Relaxed point defects in SbAgPd14 (I4/mmm)

Each is one defect in a periodic cell, named by the atoms that it adds and removes. Nearby atoms may have rearranged, and its site needn't be the most stable one. Unless it was free, the lattice is the bulk crystal's, which may come from another functional.

One interstitial H atom (Ag2HPd28Sb2), relaxed in r2SCAN with the lattice free:
33
Lattice="-7.8719 0.0012 -0.0034 0.0012 -7.9149 0.0036 0.0035 -0.0035 7.9253" pbc="T T T"
Pd -5.932 -7.875 1.942
Pd -1.996 -7.88 1.936
Pd -0.021 -5.883 1.944
Pd -3.967 -1.936 1.948
Pd -3.968 -5.903 1.952
Pd -5.94 -3.918 1.961
Pd -1.985 -3.914 1.951
Pd -0.026 -1.952 1.951
Pd -3.993 -7.915 3.902
Ag -0.027 -7.879 3.939
Pd -5.931 -5.888 3.93
Pd -1.966 -5.848 3.899
Sb -3.973 -3.902 3.928
Pd -0.02 -3.914 3.934
Pd -5.932 -1.951 3.93
Pd -2.001 -1.962 3.928
H -2.954 -6.913 4.927
Pd -5.934 -7.883 5.93
Pd -3.998 -5.874 5.943
Pd -0.021 -5.885 5.93
Pd -5.945 -3.916 5.91
Pd -1.983 -3.915 5.915
Pd -0.015 -1.97 5.924
Pd -3.971 -1.942 5.915
Pd -1.956 -0.023 5.972
Pd -3.965 -7.883 7.905
Sb -0.009 -7.88 7.918
Pd -5.941 -5.904 7.903
Pd -1.983 -5.903 7.904
Ag -3.965 -3.916 7.903
Pd -0.023 -3.924 7.901
Pd -1.982 -1.952 7.909
Pd -5.939 -1.937 7.898
